Relaxed point defects in InCs3O6 (R32)

Each is one defect in a periodic cell, named by the atoms that it adds and removes. Nearby atoms may have rearranged, and its site needn't be the most stable one. Unless it was free, the lattice is the bulk crystal's, which may come from another functional.

One Cs vacancy (Cs14In5O30, charge -1), loosely relaxed in r2SCAN:
49
Lattice="0 -8.2421 -5.147 3.5689 2.0605 -10.294 10.7068 2.0605 5.147" pbc="T T T"
Cs 3.684 -2.159 -12.867
Cs 3.536 -6.073 -10.95
O 9.241 -3.684 -10.978
O 5.911 -2.484 -10.977
O 6.493 -5.914 -10.92
In 7.255 -4.009 -10.354
O 5.51 1.589 -9.733
O 9.22 -4.411 -9.596
O 6.564 -2.119 -9.607
O 6.021 -5.488 -9.486
Cs 3.63 -2.128 -8.981
Cs 10.775 -2.032 -8.946
Cs 7.036 0.126 -7.709
Cs 7.048 -4.071 -6.528
Cs 10.624 2.016 -6.412
O 2.882 -3.857 -6.017
O 9.968 -3.918 -5.861
O 5.519 -1.632 -5.827
O 12.521 -1.599 -5.822
O 2.258 -0.454 -5.766
O 9.193 -0.487 -5.825
O 13.487 2.096 -5.845
In 3.534 -2.053 -5.162
In 10.527 -1.984 -5.144
In 14.184 3.987 -5.115
Cs 3.626 -6.303 -4.565
O 2.293 -3.691 -4.571
O 6.611 -6.381 -4.537
O 9.31 -3.598 -4.482
O 5.525 -2.425 -4.483
O 12.469 -2.176 -4.363
O 9.797 -0.105 -4.435
O 12.89 2.454 -4.446
O 2.83 -0.267 -4.317
Cs 6.928 0.083 -3.768
Cs 7.12 -4.119 -2.616
Cs 10.691 2.035 -2.532
Cs 10.802 -2.239 -1.366
Cs 3.681 -1.984 -1.357
O 1.802 0.13 -0.879
O 6.176 1.472 -0.845
O 9.346 -4.739 -0.679
O 6.553 -1.934 -0.627
O 9.333 0.235 -0.644
In 7.335 -0.064 0.02
O 10.043 -4.371 0.671
O 5.918 -1.493 0.734
O 9.283 -0.457 0.755
Cs 10.728 2.113 1.36

One In vacancy (Cs15In4O30, charge +1), loosely relaxed in r2SCAN:
49
Lattice="0 -8.2421 -5.147 3.5689 2.0605 -10.294 10.7068 2.0605 5.147" pbc="T T T"
O 4.294 -5.975 -14.802
Cs 3.573 -6.288 -11.714
O 5.989 -2.563 -11.107
O 9.241 -3.783 -10.968
In 7.234 -4.122 -10.336
O 5.87 -5.627 -9.707
O 6.582 -2.185 -9.712
O 9.186 -4.5 -9.58
Cs 3.738 -2.242 -9.03
Cs 10.755 -2.093 -9.002
Cs 3.6 -6.148 -7.854
Cs 7.251 -0.108 -7.645
Cs 7.102 -4.226 -6.379
Cs 10.866 2.11 -6.355
O 9.983 -3.902 -5.872
O 12.722 -1.717 -5.935
O 6.506 2.265 -5.946
O 2.939 -4 -5.836
O 5.563 -1.719 -5.834
O 9.51 -0.436 -5.796
O 2.222 -0.575 -5.701
O 13.809 2.349 -5.561
In 10.748 -2.051 -5.167
In 3.589 -2.086 -5.122
O 12.744 -2.469 -4.567
O 9.375 -3.528 -4.482
O 6.257 -6.413 -4.402
O 2.316 -3.657 -4.446
O 5.575 -2.405 -4.43
O 10.149 -0.152 -4.399
O 2.875 -0.248 -4.319
O 13.516 2.619 -4.301
Cs 3.423 -6.238 -3.863
Cs 7.208 0.03 -3.865
Cs 0.036 -4.088 -2.605
Cs 7.161 -4.132 -2.577
Cs 10.767 2.104 -2.465
Cs 3.594 -2.021 -1.328
Cs 10.767 -1.796 -1.334
O 9.959 -4.656 -0.935
O 6.457 -1.924 -0.679
O 0.799 -0.103 -0.574
O 9.031 0.466 -0.605
O 5.659 1.445 -0.647
In 7.068 -0.01 0.045
O 10.108 -4.393 0.348
O 5.799 -1.6 0.699
O 9.058 -0.307 0.756
Cs 10.663 2.144 1.451

One In vacancy (Cs15In4O30, charge -3), relaxed in r2SCAN:
49
Lattice="0 -8.2421 -5.147 3.5689 2.0605 -10.294 10.7068 2.0605 5.147" pbc="T T T"
Cs 3.5 -6.133 -14.22
O 6.039 -2.583 -11.042
O 9.245 -3.848 -10.921
In 7.252 -4.136 -10.274
O 6.625 -2.192 -9.642
O 9.211 -4.522 -9.508
O 6.066 -5.591 -9.307
Cs 3.651 -2.248 -9.155
Cs 10.686 -2.003 -8.929
Cs 3.524 -6.228 -7.935
Cs 7.018 0.1 -7.698
Cs 7.139 -4.088 -6.445
Cs 10.636 1.83 -6.337
O 2.891 -3.866 -6.095
O 5.872 -6.656 -5.885
O 12.578 -1.87 -5.88
O 5.503 -1.69 -5.786
O 9.193 -0.734 -5.809
O 9.931 -4.088 -5.696
O 13.422 1.892 -5.745
O 6.454 2.204 -5.612
O 2.336 -0.345 -5.346
In 10.615 -2.18 -5.127
In 3.514 -2.072 -5.145
O 2.19 -3.673 -4.706
O 6.466 -6.226 -4.503
O 5.501 -2.511 -4.456
O 12.621 1.934 -4.479
O 12.566 -2.386 -4.395
O 9.803 -0.352 -4.416
O 9.348 -3.711 -4.3
Cs 3.61 -6.093 -3.969
O 2.755 -0.576 -3.856
Cs 7.038 -0.053 -3.749
Cs 7.107 -4.126 -2.468
Cs 10.979 2.118 -2.308
Cs 10.633 -1.973 -1.441
Cs 3.647 -1.959 -1.328
O 9.057 0.443 -0.876
O 9.2 -4.319 -0.604
O 6.516 -1.81 -0.591
O 2.241 0.417 -0.604
In 7.2 0.111 0.062
O 9.724 -3.567 0.577
O 2.611 -0.367 0.617
O 9.239 0.022 0.625
O 5.98 -1.428 0.832
Cs 10.714 2.152 2.337
Cs 10.729 -1.972 2.495

One In vacancy (Cs15In4O30, charge +2, atomic moments summing to 0.9 μB), loosely relaxed in r2SCAN:
49
Lattice="0 -8.2421 -5.147 3.5689 2.0605 -10.294 10.7068 2.0605 5.147" pbc="T T T"
Cs 3.52 -6.236 -11.582
O 6.446 -5.962 -11.046
O 9.094 -3.686 -11.019
O 5.846 -2.52 -11.023
In 7.114 -4.077 -10.282
O 9.116 -4.458 -9.661
O 5.832 -5.633 -9.647
O 6.475 -2.139 -9.647
O 4.991 2.209 -9.625
Cs 3.63 -2.159 -8.961
Cs 10.514 -2.044 -8.862
Cs 3.644 -6.213 -7.768
Cs 7.099 -0.059 -7.652
Cs 10.523 2.089 -6.544
Cs 7.148 -4.177 -6.367
O 2.237 -0.596 -5.851
O 9.443 -0.508 -5.886
O 2.904 -4.043 -5.83
O 10.045 -3.913 -5.846
O 5.545 -1.777 -5.787
O 12.741 -1.654 -5.83
O 13.538 2.717 -5.604
In 3.545 -2.112 -5.152
In 10.746 -2.029 -5.152
O 2.234 -3.667 -4.472
O 12.724 -2.4 -4.457
O 2.847 -0.227 -4.456
O 10.077 -0.103 -4.516
O 6.476 -6.396 -4.385
O 9.44 -3.549 -4.448
O 5.508 -2.457 -4.379
O 13.423 2.955 -4.359
Cs 7.157 -0.001 -3.892
Cs 3.764 -6.004 -3.703
Cs 7.243 -4.083 -2.57
Cs 10.656 2.097 -2.552
Cs 3.778 -2.189 -1.423
Cs 10.763 -1.915 -1.381
O 9.901 -5.027 -0.87
O 9.104 0.352 -0.703
O 6.5 -1.961 -0.602
O 5.78 1.496 -0.593
O 1.482 -0.078 -0.546
In 7.146 -0.024 0.005
O 9.879 -4.795 0.38
O 5.795 -1.53 0.724
O 9.142 -0.411 0.661
Cs 10.675 2.069 1.275
Cs 10.711 -2.062 2.546

One O vacancy (Cs15In5O29, charge -2), loosely relaxed in r2SCAN:
49
Lattice="0 -8.2421 -5.147 3.5689 2.0605 -10.294 10.7068 2.0605 5.147" pbc="T T T"
Cs 3.652 -6.322 -11.472
O 8.974 -3.62 -10.976
O 5.636 -2.652 -10.948
In 7.041 -4.077 -10.22
O 9.039 -4.268 -9.552
O 6.247 -2.232 -9.567
O 5.868 -5.709 -9.506
O 2.083 -4.552 -9.517
O 5.442 1.729 -9.463
Cs 10.633 -1.807 -9.088
Cs 3.465 -1.985 -8.979
Cs 14.209 -0.053 -7.716
Cs 7.225 -0.025 -7.736
Cs 3.722 -6.342 -7.532
Cs 7.208 -4.369 -6.404
Cs 10.598 2.234 -6.4
O 5.463 -1.816 -6.059
O 9.642 -0.554 -5.996
O 13.623 2.311 -5.939
O 2.87 -4.063 -5.792
O 10.116 -3.976 -5.818
O 12.864 -1.819 -5.78
O 2.249 -0.634 -5.846
O 6.514 2.208 -5.746
In 10.844 -2.097 -5.178
In 3.572 -2.157 -5.14
O 5.599 -2.358 -4.594
O 10.181 -0.181 -4.568
O 12.961 2.652 -4.552
O 2.291 -3.678 -4.389
O 9.519 -3.583 -4.423
O 2.813 -0.288 -4.427
O 6.515 -5.996 -4.292
Cs 3.769 -6.312 -3.769
Cs 7.305 -0.013 -3.648
Cs 7.104 -3.965 -2.589
Cs 10.692 2.152 -2.634
Cs 3.405 -2.126 -1.358
Cs 10.674 -1.896 -1.38
O 9.002 0.477 -1.321
O 9.42 -4.556 -0.78
O 6.251 -1.767 -0.748
O 2.008 0.379 -0.556
O 6.025 1.415 -0.312
In 10.682 -6.091 -0.037
In 7.635 -0.131 0.186
O 5.385 -1.763 0.482
O 10.005 -4.173 0.616
Cs 10.501 1.918 1.086

One O vacancy (Cs15In5O29, charge -1, atomic moments summing to 0.5 μB), relaxed in r2SCAN:
49
Lattice="0 -8.2421 -5.147 3.5689 2.0605 -10.294 10.7068 2.0605 5.147" pbc="T T T"
Cs 3.574 -2.12 -12.843
Cs 3.639 -6.305 -11.501
O 9.033 -3.647 -10.972
O 5.74 -2.589 -10.931
In 7.083 -4.087 -10.24
O 9.083 -4.332 -9.567
O 5.883 -5.7 -9.546
O 6.351 -2.222 -9.538
O 5.453 1.714 -9.501
Cs 10.648 -1.879 -9.072
Cs 3.501 -1.995 -8.997
Cs 7.208 -0.007 -7.693
Cs 3.641 -6.289 -7.626
Cs 7.167 -4.27 -6.392
Cs 10.596 2.156 -6.392
O 13.575 2.301 -5.951
O 5.512 -1.744 -5.912
O 2.238 -0.618 -5.851
O 9.564 -0.572 -5.941
O 2.87 -4.016 -5.809
O 10.085 -3.991 -5.819
O 12.82 -1.791 -5.823
O 6.518 2.224 -5.793
In 10.814 -2.11 -5.179
In 3.569 -2.124 -5.126
O 12.939 2.63 -4.556
O 5.568 -2.399 -4.491
O 10.156 -0.194 -4.541
O 6.495 -6.264 -4.407
O 2.259 -3.651 -4.417
O 9.498 -3.609 -4.42
O 12.774 -2.467 -4.415
O 2.792 -0.264 -4.43
Cs 3.679 -6.267 -3.833
Cs 7.271 -0.028 -3.69
Cs 7.108 -4.059 -2.585
Cs 10.672 2.099 -2.621
Cs 10.667 -1.95 -1.363
Cs 3.557 -2.051 -1.233
O 8.983 0.442 -1.13
O 6.383 -1.846 -0.752
O 9.397 -4.572 -0.747
O 1.979 0.363 -0.598
O 5.871 1.477 -0.567
In 10.668 -6.116 -0.033
In 7.417 -0.017 0.113
O 9.995 -4.203 0.648
O 5.71 -1.487 0.58
Cs 10.537 1.914 1.12

One O vacancy (Cs15In5O29, charge +1, atomic moments summing to 0.9 μB), loosely relaxed in r2SCAN:
49
Lattice="0 -8.2421 -5.147 3.5689 2.0605 -10.294 10.7068 2.0605 5.147" pbc="T T T"
Cs 3.543 -6.196 -11.59
O 9.109 -3.758 -10.966
O 5.831 -2.55 -11.007
In 7.111 -4.097 -10.293
O 5.813 -5.648 -9.615
O 9.089 -4.491 -9.596
O 6.451 -2.189 -9.624
O 5.532 1.694 -9.614
Cs 10.696 -2.128 -8.988
Cs 3.559 -2.025 -9.026
Cs 3.541 -6.162 -7.733
Cs 7.13 0.008 -7.74
Cs 7.155 -4.059 -6.45
Cs 10.644 2.042 -6.395
O 12.687 -1.69 -5.86
O 9.385 -0.575 -5.87
O 13.56 2.259 -5.911
O 2.889 -3.975 -5.822
O 10.043 -3.989 -5.821
O 5.542 -1.699 -5.839
O 2.262 -0.534 -5.829
O 6.438 2.239 -5.843
In 3.565 -2.077 -5.153
In 10.712 -2.082 -5.164
O 6.417 -6.337 -4.473
O 2.245 -3.597 -4.458
O 5.549 -2.423 -4.46
O 12.694 -2.403 -4.476
O 2.885 -0.176 -4.456
O 9.991 -0.201 -4.488
O 12.939 2.597 -4.523
O 9.426 -3.621 -4.445
Cs 7.123 0 -3.921
Cs 3.508 -6.178 -3.848
Cs 7.133 -4.113 -2.563
Cs 10.643 1.957 -2.519
Cs 10.738 -2.076 -1.364
Cs 3.569 -2.031 -1.276
O 9.386 -4.622 -0.682
O 1.97 0.367 -0.695
O 5.848 1.489 -0.652
O 6.483 -1.901 -0.634
O 9.28 0.225 -0.431
In 7.364 0.052 -0.09
In 10.691 -6.167 -0.014
O 10.019 -4.26 0.685
O 6.063 -1.415 0.739
Cs 10.719 2.034 1.307
Cs 10.708 -2.048 2.546

One interstitial In atom (Cs15In6O30, charge +1), loosely relaxed in r2SCAN:
51
Lattice="0 -8.2421 -5.147 3.5689 2.0605 -10.294 10.7068 2.0605 5.147" pbc="T T T"
Cs 3.746 -2.218 -12.859
Cs 3.667 -6.077 -11.547
O 9.037 -3.389 -11.107
O 6.492 -5.921 -10.91
O 5.8 -2.524 -10.857
In 7.195 -4.02 -10.281
In 3.564 1.952 -10.218
O 9.266 -4.345 -9.883
O 5.904 -5.527 -9.515
O 13.492 -2.403 -9.461
O 6.491 -2.171 -9.504
O 5.529 1.75 -9.484
Cs 10.633 -1.874 -9.062
Cs 3.709 -2.099 -8.855
Cs 3.583 -6.222 -7.659
Cs 7.25 0.139 -7.66
Cs 7.129 -4.06 -6.461
O 5.551 -1.595 -6.014
O 2.359 -0.435 -5.958
O 5.886 -6.603 -5.903
In 11.257 0.284 -5.886
O 13.755 2.137 -5.917
O 2.931 -3.892 -5.833
O 10.006 -4.473 -5.657
O 12.476 -1.675 -5.685
O 9.345 -1.117 -5.535
In 3.616 -1.981 -5.205
In 10.656 -2.668 -4.844
O 5.624 -2.27 -4.617
O 2.987 -0.052 -4.577
O 12.912 2.366 -4.63
O 6.514 -6.27 -4.514
O 2.334 -3.501 -4.44
O 9.368 -4.191 -4.255
O 12.657 -2.464 -4.345
O 9.981 -0.694 -4.171
Cs 3.66 -6.148 -3.871
Cs 7.081 0.151 -3.86
Cs 7.086 -3.527 -2.652
Cs 10.681 2.061 -2.659
Cs 3.444 -2.036 -1.209
Cs 10.756 -2.198 -1.15
O 6.288 -1.767 -0.693
O 9.134 0.195 -0.737
O 9.345 -4.768 -0.588
O 1.959 0.411 -0.577
In 7.136 0.058 -0.032
O 5.705 -1.356 0.683
O 9.064 -0.528 0.654
Cs 10.911 1.602 1.289
Cs 7.669 1.383 3.303

One interstitial In atom (Cs15In6O30, charge +3), relaxed in r2SCAN:
51
Lattice="0 -8.2421 -5.147 3.5689 2.0605 -10.294 10.7068 2.0605 5.147" pbc="T T T"
Cs 3.717 -6.243 -11.601
O 6.548 -5.947 -10.991
O 8.949 -3.416 -10.885
O 5.655 -2.474 -10.676
In 7.038 -4.022 -10.192
O 5.38 1.43 -9.655
O 5.845 -5.674 -9.621
O 9.075 -4.343 -9.638
O 6.445 -2.167 -9.372
Cs 10.673 -2.005 -8.933
Cs 3.879 -2.203 -8.382
Cs 3.614 -6.373 -7.758
Cs 7.158 -0.017 -7.662
Cs 9.9 2.518 -6.879
Cs 6.852 -4.096 -6.32
O 12.944 2.238 -6.339
O 10.287 -0.489 -6.123
O 2.222 -0.55 -5.95
O 3.1 -3.885 -5.934
O 9.8 -3.999 -5.778
O 5.513 -1.502 -5.694
O 13.163 -1.391 -5.709
In 12.259 0.446 -5.639
In 14.178 4.038 -5.135
In 10.68 -2.289 -5.038
In 3.524 -1.959 -4.986
O 12.908 2.337 -4.752
O 2.431 -3.7 -4.551
O 2.715 -0.06 -4.552
O 10.458 -0.032 -4.613
O 6.495 -6.432 -4.473
O 12.663 -2.176 -4.544
O 9.206 -3.533 -4.392
O 5.496 -2.189 -4.295
Cs 3.556 -6.379 -4.078
Cs 7.181 0.103 -3.794
Cs 0.482 -4.235 -2.739
Cs 7.036 -3.981 -2.484
Cs 10.514 2.205 -2.509
Cs 3.695 -2.192 -1.183
Cs 10.794 -2.186 -1.238
O 1.83 0.049 -0.787
O 9.232 0.216 -0.74
O 5.921 1.439 -0.73
O 9.309 -4.764 -0.553
O 6.466 -1.94 -0.519
In 7.26 -0.062 -0.025
O 9.245 -0.522 0.64
O 10 -4.409 0.813
O 5.894 -1.463 0.851
Cs 10.578 1.952 1.318

One interstitial In atom (Cs15In6O30, charge +2, atomic moments summing to 0.7 μB), loosely relaxed in r2SCAN:
51
Lattice="0 -8.2421 -5.147 3.5689 2.0605 -10.294 10.7068 2.0605 5.147" pbc="T T T"
Cs 3.685 -6.183 -11.656
O 6.576 -5.865 -11.052
O 8.928 -3.292 -10.818
O 5.587 -2.473 -10.697
In 7.017 -3.964 -10.175
O 5.872 -5.666 -9.669
O 5.344 1.478 -9.717
O 9.045 -4.231 -9.577
O 13.576 -2.484 -9.385
O 6.308 -2.154 -9.357
Cs 10.713 -1.939 -8.854
Cs 3.67 -2.175 -8.493
Cs 3.675 -6.383 -7.788
Cs 7.106 0.004 -7.672
Cs 9.936 2.681 -6.853
O 13.221 2.42 -6.352
Cs 6.954 -4.081 -6.318
O 2.356 -0.586 -6.002
O 3.211 -3.905 -5.903
O 9.801 -0.543 -5.858
In 12.005 0.397 -5.907
O 9.892 -4.078 -5.746
O 12.729 -1.666 -5.697
O 5.653 -1.498 -5.665
In 10.63 -2.303 -4.955
In 3.665 -1.977 -5.019
O 12.745 2.178 -4.871
O 2.818 -0.092 -4.595
O 6.54 -6.414 -4.46
O 2.525 -3.681 -4.527
O 9.257 -3.719 -4.356
O 10.378 -0.162 -4.447
O 12.608 -2.348 -4.317
O 5.618 -2.172 -4.258
Cs 3.563 -6.406 -4.08
Cs 7.321 0.152 -3.817
Cs 0.478 -4.24 -2.745
Cs 10.652 2.231 -2.585
Cs 7.127 -3.895 -2.42
Cs 10.915 -2.198 -1.261
Cs 3.637 -2.168 -1.175
O 9.215 0.16 -0.886
O 1.861 0.177 -0.794
O 5.954 1.47 -0.715
O 9.311 -4.656 -0.495
O 6.407 -1.907 -0.468
In 7.282 -0.05 -0.027
O 9.277 -0.547 0.513
O 5.882 -1.394 0.906
Cs 10.667 1.873 1.237
In 10.567 1.944 5.007

Cs in place of one In atom (Cs16In4O30, charge +2, atomic moments summing to 3.4 μB), loosely relaxed in r2SCAN:
50
Lattice="0 -8.2421 -5.147 3.5689 2.0605 -10.294 10.7068 2.0605 5.147" pbc="T T T"
Cs 3.723 -6.28 -11.698
O 9.008 -3.32 -11.061
O 6.512 -5.753 -10.976
O 5.716 -2.262 -11.012
Cs 3.607 0.87 -10.808
In 7.066 -3.801 -10.339
O 9.08 -4.136 -9.73
O 6.408 -1.884 -9.672
O 5.82 -5.363 -9.623
O 13.293 -3.028 -9.39
O 5.71 2.144 -9.346
Cs 10.573 -1.824 -8.869
Cs 3.772 -2.564 -8.721
Cs 3.69 -6.315 -7.702
Cs 7.101 0.086 -7.676
Cs 10.097 2.381 -6.738
Cs 7.072 -3.924 -6.429
O 3.049 -3.869 -5.963
O 9.939 -3.769 -5.958
O 12.373 0.471 -5.972
O 2.236 -0.47 -5.937
O 9.534 -0.382 -5.932
O 6.153 -6.596 -5.837
O 5.539 -1.511 -5.721
O 12.807 -1.988 -5.643
In 10.728 -1.966 -5.194
In 3.533 -1.952 -5.136
O 12.111 0.978 -4.815
O 2.331 -3.612 -4.602
O 9.333 -3.417 -4.563
O 6.834 -6.233 -4.473
O 2.812 -0.053 -4.54
O 9.866 -0.087 -4.513
O 5.483 -2.223 -4.331
O 12.547 -2.508 -4.242
Cs 4.018 -5.846 -3.856
Cs 7.022 0.243 -3.812
Cs 0.168 -4.607 -2.835
Cs 10.516 2.25 -2.644
Cs 7.337 -3.868 -2.534
Cs 10.901 -2.009 -1.45
Cs 3.916 -2.029 -1.382
O 9.379 0.305 -0.742
O 6.61 -1.797 -0.579
O 9.461 -4.725 -0.361
O 2.37 0.49 -0.307
In 7.41 0.072 -0.004
O 5.936 -1.297 0.741
O 9.389 -0.389 0.66
Cs 10.682 2.266 1.066

Cs in place of one In atom (Cs16In4O30, charge -2), loosely relaxed in r2SCAN:
50
Lattice="0 -8.2421 -5.147 3.5689 2.0605 -10.294 10.7068 2.0605 5.147" pbc="T T T"
Cs 3.635 -6.229 -11.658
O 9.094 -3.769 -11.041
O 5.83 -2.608 -10.939
In 7.139 -4.139 -10.314
O 9.12 -4.488 -9.651
O 5.836 -5.664 -9.593
O 6.455 -2.275 -9.542
Cs 3.499 -2.319 -8.989
Cs 10.602 -1.967 -8.972
Cs 7.122 0.019 -7.76
Cs 3.607 -6.211 -7.681
Cs 7.113 -3.97 -6.487
Cs 10.565 1.922 -6.516
O 6.018 -6.57 -5.94
O 9.936 -3.986 -5.902
O 2.969 -3.924 -5.876
O 12.633 -1.948 -5.882
O 2.291 -0.498 -5.879
O 5.557 -1.59 -5.8
O 9.27 -0.643 -5.819
O 13.232 1.453 -5.792
O 6.478 2.19 -5.817
In 10.661 -2.122 -5.165
In 3.582 -2.029 -5.16
O 6.621 -6.187 -4.55
O 2.331 -3.589 -4.483
O 9.328 -3.639 -4.506
O 12.61 -2.681 -4.495
O 2.901 -0.136 -4.484
O 12.575 1.912 -4.538
O 5.557 -2.355 -4.435
O 9.912 -0.292 -4.434
Cs 3.765 -6.115 -3.823
Cs 7.113 0.025 -3.803
Cs 10.693 2.083 -2.661
Cs 0.029 -4.181 -2.602
Cs 7.126 -4.058 -2.547
Cs 3.641 -2.101 -1.284
Cs 10.728 -1.952 -1.311
O 8.999 -4.06 -0.654
O 6.456 -1.75 -0.697
O 9.187 0.469 -0.739
O 2.689 0.433 -0.597
In 7.216 0.103 -0.007
O 9.719 -3.736 0.61
O 5.917 -1.394 0.73
O 2.606 -0.349 0.67
O 9.195 -0.199 0.675
Cs 10.754 2.154 1.173
Cs 10.658 1.982 4.942

Cs in place of one In atom (Cs16In4O30, charge +1, atomic moments summing to 2.5 μB), relaxed in r2SCAN:
50
Lattice="0 -8.2421 -5.147 3.5689 2.0605 -10.294 10.7068 2.0605 5.147" pbc="T T T"
Cs 3.597 -2.351 -13.018
Cs 3.56 -6.174 -11.616
O 8.979 -3.463 -11.062
O 6.46 -5.904 -10.989
O 5.719 -2.41 -10.993
In 7.031 -3.961 -10.333
O 9.039 -4.243 -9.71
O 5.815 -5.538 -9.612
O 6.361 -2.058 -9.619
O 13.361 -2.741 -9.379
Cs 3.518 -2.33 -8.886
Cs 10.505 -1.911 -8.837
Cs 3.728 -6.213 -7.731
Cs 7.001 -0.043 -7.625
Cs 10.071 2.096 -6.644
Cs 7.117 -3.936 -6.444
O 2.977 -3.889 -5.956
O 9.966 -3.842 -5.944
O 9.239 -0.58 -5.871
O 2.244 -0.474 -5.924
O 12.762 1.2 -5.94
O 6.171 -6.592 -5.836
O 12.7 -1.799 -5.746
O 5.524 -1.626 -5.644
In 10.684 -1.988 -5.175
In 3.504 -1.991 -5.14
O 12.368 1.865 -4.846
O 2.243 -3.615 -4.604
O 6.909 -6.251 -4.496
O 9.379 -3.538 -4.533
O 9.872 -0.154 -4.51
O 2.774 -0.11 -4.491
O 12.596 -2.548 -4.379
O 5.428 -2.365 -4.271
Cs 4.135 -5.696 -3.776
Cs 7.071 0.083 -3.793
Cs 10.476 2.15 -2.73
Cs 7.366 -3.959 -2.511
Cs 10.873 -2.079 -1.477
Cs 3.872 -2.15 -1.341
O 9.274 0.182 -0.868
O 6.558 -1.876 -0.598
Cs 0.318 -0.713 -0.616
O 9.33 -4.561 -0.321
O 2.827 0.572 -0.246
In 7.334 0.011 -0.009
O 9.326 -0.492 0.54
O 5.892 -1.376 0.727
Cs 10.603 2.121 0.943
O 2.541 0.098 0.972

Cs in place of one In atom (Cs16In4O30, charge -1, atomic moments summing to 0.9 μB), loosely relaxed in r2SCAN:
50
Lattice="0 -8.2421 -5.147 3.5689 2.0605 -10.294 10.7068 2.0605 5.147" pbc="T T T"
Cs 3.622 -6.24 -11.609
O 9.088 -3.74 -11.05
O 5.829 -2.603 -10.95
In 7.132 -4.141 -10.32
O 9.121 -4.477 -9.672
O 5.844 -5.67 -9.605
O 6.471 -2.263 -9.564
Cs 3.556 -2.36 -8.957
Cs 10.574 -1.978 -8.966
Cs 7.116 0.004 -7.76
Cs 3.628 -6.232 -7.674
Cs 7.105 -3.999 -6.489
Cs 10.511 1.95 -6.545
O 6.006 -6.602 -5.911
O 9.932 -3.959 -5.91
O 2.979 -3.926 -5.882
O 12.651 -1.912 -5.873
O 2.257 -0.503 -5.881
O 5.543 -1.596 -5.806
O 9.287 -0.623 -5.829
O 13.21 1.493 -5.761
O 6.484 2.193 -5.832
In 10.674 -2.108 -5.172
In 3.564 -2.012 -5.162
O 6.625 -6.218 -4.529
O 2.323 -3.594 -4.5
O 9.326 -3.608 -4.516
O 12.621 -2.651 -4.491
O 2.869 -0.134 -4.487
O 12.593 1.907 -4.537
O 5.539 -2.351 -4.439
O 9.932 -0.267 -4.449
Cs 3.79 -6.078 -3.82
Cs 7.121 0.022 -3.808
Cs 10.632 2.079 -2.654
Cs 0.021 -4.167 -2.614
Cs 7.139 -4.042 -2.564
Cs 10.759 -1.903 -1.366
Cs 3.69 -2.141 -1.314
O 9.048 -4.068 -0.66
O 6.486 -1.798 -0.665
O 9.186 0.449 -0.718
O 2.662 0.398 -0.592
In 7.22 0.076 0.003
O 9.716 -3.747 0.563
O 2.608 -0.342 0.644
O 5.9 -1.411 0.734
O 9.194 -0.239 0.685
Cs 10.721 2.162 1.209
Cs 10.664 1.994 5.039

O in place of one Cs atom (Cs14In5O31, charge +1), loosely relaxed in r2SCAN:
50
Lattice="0 -8.2421 -5.147 3.5689 2.0605 -10.294 10.7068 2.0605 5.147" pbc="T T T"
Cs 3.599 -2.257 -12.8
O 9.161 -3.613 -10.994
O 2.181 -6.879 -10.839
O 5.844 -2.558 -10.841
In 7.225 -4.027 -10.241
O 5.549 1.507 -9.839
O 9.244 -4.353 -9.637
O 6.502 -2.171 -9.481
O 6.246 -5.619 -9.215
Cs 10.824 -1.99 -8.983
Cs 3.634 -1.825 -9.004
Cs 3.636 -6.176 -7.981
Cs 6.98 0.097 -7.613
Cs 7.164 -4.168 -6.465
Cs 10.592 2.108 -6.539
O 13.488 2.249 -5.985
O 2.296 -0.936 -5.941
O 9.363 -0.513 -5.902
O 2.888 -4.283 -5.847
O 10.031 -3.902 -5.752
O 5.548 -1.764 -5.679
O 12.754 -1.723 -5.49
O 6.553 2.233 -5.493
In 3.588 -2.416 -5.266
O 2.877 0.315 -5.347
In 10.668 -1.982 -5.133
O 9.999 -0.053 -4.552
O 12.855 2.622 -4.636
O 6.452 -6.31 -4.489
O 2.278 -3.865 -4.468
O 9.379 -3.55 -4.423
O 5.364 -2.303 -4.213
O 12.519 -2.103 -4.068
Cs 3.565 -6.453 -3.957
Cs 7.199 -0.092 -3.726
Cs 7.154 -4.118 -2.576
Cs 10.703 2.186 -2.618
Cs 3.749 -2.169 -1.267
Cs 10.698 -2.004 -1.336
O 1.942 0.166 -0.918
O 9.467 -4.618 -0.787
O 5.878 1.52 -0.731
O 6.575 -1.868 -0.608
O 9.199 0.452 -0.621
In 7.212 0.048 0.032
O 10.125 -4.256 0.559
O 9.198 -0.287 0.738
O 5.921 -1.488 0.753
Cs 10.697 2.115 1.395
In 10.701 2.038 5.127

O in place of one Cs atom (Cs14In5O31, charge -1), loosely relaxed in r2SCAN:
50
Lattice="0 -8.2421 -5.147 3.5689 2.0605 -10.294 10.7068 2.0605 5.147" pbc="T T T"
O 6.007 -2.486 -11.152
O 9.257 -3.757 -11.053
O 6.477 -5.913 -10.973
Cs 3.537 -6.329 -10.729
In 7.27 -4.02 -10.39
O 6.606 -2.099 -9.762
O 9.236 -4.485 -9.671
O 5.457 1.58 -9.572
O 6.038 -5.483 -9.527
Cs 3.657 -2.159 -9.242
Cs 10.718 -2.066 -9.013
Cs 7.043 0 -7.71
O 3.716 -3.762 -6.668
Cs 6.91 -4.086 -6.512
Cs 10.678 2.009 -6.505
O 2.802 -4.642 -5.979
O 12.552 -1.793 -5.967
O 13.551 2.177 -5.987
O 9.888 -3.962 -5.91
O 9.27 -0.484 -5.879
O 5.539 -1.442 -5.691
O 2.122 -0.682 -5.69
In 10.546 -2.042 -5.251
In 3.588 -2.188 -5.241
In 14.198 4.041 -5.133
O 2.434 -3.952 -4.724
O 12.924 2.446 -4.581
O 9.268 -3.58 -4.527
O 12.477 -2.264 -4.471
O 9.934 -0.125 -4.511
O 6.715 -6.426 -4.419
O 5.552 -2.276 -4.381
O 2.618 -0.638 -4.206
Cs 3.787 -6.552 -4.019
Cs 7.106 0.156 -3.763
Cs 0.106 -4.285 -2.708
Cs 7.074 -4.058 -2.62
Cs 10.768 2.034 -2.582
Cs 10.714 -2.259 -1.52
Cs 3.609 -1.848 -1.394
O 9.322 -4.753 -0.772
O 9.252 0.174 -0.801
O 6.11 1.483 -0.681
O 6.457 -1.953 -0.612
O 1.885 0.3 -0.637
In 7.302 -0.105 -0.002
O 9.96 -4.335 0.589
O 9.293 -0.561 0.577
O 5.888 -1.503 0.774
Cs 10.541 2.058 1.298
